Relaxed crystal structures

LiGaI3 (C2/m), relaxed in r2SCAN+rVV10:
{"group": "C2/m", "cell": {"a": 8.124, "b": 12.507, "c": 7.299, "beta": 108.37}, "sites": [["Li", "4g", 0, 0.1792, 0], ["Ga", "4i", 0.3455, 0, 0.9468], ["I", "4i", 0.2216, 0, 0.2362], ["I", "8j", 0.2251, 0.171, 0.7436]]}

LiGaI3 (P-31m), relaxed in r2SCAN+rVV10:
{"group": "P-31m", "cell": {"a": 7.259, "c": 7.543}, "sites": [["Li", "2d", "1/3", "2/3", 0.5], ["Ga", "2e", 0, 0, 0.16], ["I", "6k", 0.3431, 0, 0.2669]]}

LiGaI3 (P63/mcm), relaxed in r2SCAN+rVV10:
{"group": "P6_3/mcm", "cell": {"a": 7.217, "c": 15.528}, "sites": [["Li", "4d", "1/3", "2/3", 0], ["Ga", "4e", 0, 0, 0.1711], ["I", "12k", 0.3413, 0, 0.1136]]}

Li3GaI6 (C2/m), relaxed in r2SCAN+rVV10:
{"group": "C2/m", "cell": {"a": 7.839, "b": 13.646, "c": 13.848, "beta": 91}, "sites": [["Li", "4i", 0.8299, 0, 0.4272], ["Li", "8j", 0.831, 0.3333, 0.4215], ["Ga", "4i", 0.1931, 0, 0.0751], ["I", "4i", 0.8604, 0, 0.1175], ["I", "8j", 0.3288, 0.1581, 0.1234], ["I", "4i", 0.1593, 0, 0.3716], ["I", "8j", 0.1652, 0.3346, 0.3731]]}

LiI (P-3m1), relaxed in r2SCAN+rVV10:
{"group": "P-3m1", "cell": {"a": 4.635, "c": 6.886}, "sites": [["Li", "2d", "1/3", "2/3", 0.6614], ["I", "2d", "1/3", "2/3", 0.2499]]}

Li3Ga2I6 (P-31m), relaxed in r2SCAN+rVV10:
{"group": "P-31m", "cell": {"a": 7.777, "c": 14.637}, "sites": [["Li", "6k", 0.3331, 0, 0.4294], ["Ga", "2e", 0, 0, 0.0815], ["Ga", "2c", "1/3", "2/3", 0], ["I", "6k", 0.3181, 0, 0.1417], ["I", "6k", 0.6661, 0, 0.3782]]}
